Relaxed structures: Cs3Na6SbAs2O12

Shear strain was applied to Cs3Na6SbAs2O12 between [010] and [001]. The strain is the decrease of the right angle between them, in hundredths of a radian. Indices refer to the conventional cell of the ordered crystal (I222). On the tetragonal axes of the simpler crystal in which As and Sb aren't told apart, [001] is of the type <100> and [010] is of the type <001>. Only the atoms relaxed in the strained cells.

Cs3Na6SbAs2O12 (I222), relaxed in r2SCAN (VASP):
{"group": "I222", "cell": {"a": 5.921, "b": 7.868, "c": 17.763}, "sites": [["As", "4i", 0, 0, 0.3322], ["Cs", "2d", 0, 0.5, 0], ["Cs", "4j", 0, 0.5, 0.3318], ["Na", "4h", 0, 0.2356, 0.5], ["Na", "8k", 0.0042, 0.2573, 0.8311], ["O", "8k", 0.1621, 0.1288, 0.2767], ["O", "8k", 0.1706, 0.1232, 0.6123], ["O", "8k", 0.1815, 0.1434, 0.9397], ["Sb", "2a", 0, 0, 0]]}

Cs3Na6SbAs2O12 (I222), +1.5% shear strain between [010] and [001], relaxed in r2SCAN (VASP):
{"group": "C2", "cell": {"a": 19.32, "b": 5.921, "c": 7.869, "beta": 113.17}, "sites": [["As", "4c", 0.1678, 0.8341, 0.1681], ["Cs", "2a", 0, 0.3303, 0], ["Cs", "4c", 0.1682, 0.8307, 0.6686], ["Na", "4c", 0.0004, 0.8321, 0.2361], ["Na", "4c", 0.1688, 0.3287, 0.9267], ["Na", "4c", 0.1692, 0.3376, 0.4125], ["O", "4c", 0.0602, 0.5152, 0.4153], ["O", "4c", 0.0604, 0.1523, 0.7023], ["O", "4c", 0.1117, 0.6642, 0.9913], ["O", "4c", 0.1129, 0.0055, 0.2388], ["O", "4c", 0.2231, 0.996, 0.0921], ["O", "4c", 0.2237, 0.672, 0.3503], ["Sb", "2b", 0, 0.3328, 0.5]]}

Cs3Na6SbAs2O12 (I222), +1.5% shear strain between [010] and [001], relaxed in PBEsol (Quantum ESPRESSO):
{"group": "C2", "cell": {"a": 19.349, "b": 5.937, "c": 7.834, "beta": 113.02}, "sites": [["As", "4c", 0.1675, 0.8338, 0.1678], ["Cs", "2a", 0, 0.3311, 0], ["Cs", "4c", 0.1676, 0.8312, 0.6679], ["Na", "4c", 0.0002, 0.8324, 0.2368], ["Na", "4c", 0.1689, 0.3291, 0.9253], ["Na", "4c", 0.1691, 0.337, 0.4125], ["O", "4c", 0.0607, 0.5165, 0.4164], ["O", "4c", 0.0609, 0.151, 0.7023], ["O", "4c", 0.111, 0.6619, 0.9887], ["O", "4c", 0.1116, 0.0068, 0.2387], ["O", "4c", 0.2236, 0.9992, 0.0923], ["O", "4c", 0.2242, 0.6691, 0.3517], ["Sb", "2b", 0, 0.3329, 0.5]]}

Cs3Na6SbAs2O12 (I222), +3% shear strain between [010] and [001], relaxed in r2SCAN (VASP):
{"group": "C2", "cell": {"a": 19.213, "b": 5.921, "c": 7.869, "beta": 112.45}, "sites": [["As", "4c", 0.1677, 0.8348, 0.1684], ["Cs", "2a", 0, 0.3273, 0], ["Cs", "4c", 0.1682, 0.828, 0.6688], ["Na", "4c", 0.0005, 0.8308, 0.2364], ["Na", "4c", 0.1688, 0.329, 0.9261], ["Na", "4c", 0.1692, 0.3373, 0.4127], ["O", "4c", 0.06, 0.5155, 0.4136], ["O", "4c", 0.0606, 0.1527, 0.7008], ["O", "4c", 0.1113, 0.6654, 0.9935], ["O", "4c", 0.1132, 0.0063, 0.242], ["O", "4c", 0.2226, 0.9974, 0.0896], ["O", "4c", 0.224, 0.6731, 0.3484], ["Sb", "2b", 0, 0.3323, 0.5]]}

Cs3Na6SbAs2O12 (I222), +3% shear strain between [010] and [001], relaxed in PBEsol (Quantum ESPRESSO):
{"group": "C2", "cell": {"a": 19.242, "b": 5.937, "c": 7.835, "beta": 112.3}, "sites": [["As", "4c", 0.1675, 0.8344, 0.168], ["Cs", "2a", 0, 0.3289, 0], ["Cs", "4c", 0.1676, 0.8291, 0.6682], ["Na", "4c", 0.0004, 0.8314, 0.2369], ["Na", "4c", 0.1688, 0.3288, 0.925], ["Na", "4c", 0.1692, 0.3368, 0.4125], ["O", "4c", 0.0607, 0.5169, 0.4149], ["O", "4c", 0.061, 0.1514, 0.701], ["O", "4c", 0.1107, 0.663, 0.9908], ["O", "4c", 0.1119, 0.0078, 0.2413], ["O", "4c", 0.2234, 0, 0.0901], ["O", "4c", 0.2245, 0.67, 0.35], ["Sb", "2b", 0, 0.3324, 0.5]]}

Cs3Na6SbAs2O12 (I222), +4.5% shear strain between [010] and [001], relaxed in r2SCAN (VASP):
{"group": "C2", "cell": {"a": 19.106, "b": 5.921, "c": 7.87, "beta": 111.72}, "sites": [["As", "4c", 0.1677, 0.8354, 0.1685], ["Cs", "2a", 0, 0.3246, 0], ["Cs", "4c", 0.1682, 0.8252, 0.6691], ["Na", "4c", 0.0009, 0.83, 0.2365], ["Na", "4c", 0.1687, 0.3287, 0.9257], ["Na", "4c", 0.1693, 0.3371, 0.4127], ["O", "4c", 0.0599, 0.5159, 0.4119], ["O", "4c", 0.0608, 0.1531, 0.6993], ["O", "4c", 0.1108, 0.6666, 0.9957], ["O", "4c", 0.1136, 0.0075, 0.2448], ["O", "4c", 0.2223, 0.9982, 0.0871], ["O", "4c", 0.2244, 0.6739, 0.3465], ["Sb", "2b", 0, 0.3318, 0.5]]}

Cs3Na6SbAs2O12 (I222), +4.5% shear strain between [010] and [001], relaxed in PBEsol (Quantum ESPRESSO):
{"group": "C2", "cell": {"a": 19.136, "b": 5.937, "c": 7.836, "beta": 111.57}, "sites": [["As", "4c", 0.1675, 0.8349, 0.1683], ["Cs", "2a", 0, 0.3267, 0], ["Cs", "4c", 0.1676, 0.827, 0.6685], ["Na", "4c", 0.0006, 0.8304, 0.2369], ["Na", "4c", 0.1687, 0.3285, 0.9247], ["Na", "4c", 0.1694, 0.3366, 0.4126], ["O", "4c", 0.0607, 0.5173, 0.4135], ["O", "4c", 0.061, 0.1518, 0.6996], ["O", "4c", 0.1103, 0.664, 0.9929], ["O", "4c", 0.1122, 0.0087, 0.2439], ["O", "4c", 0.2232, 0.0008, 0.088], ["O", "4c", 0.2247, 0.6709, 0.3483], ["Sb", "2b", 0, 0.3319, 0.5]]}
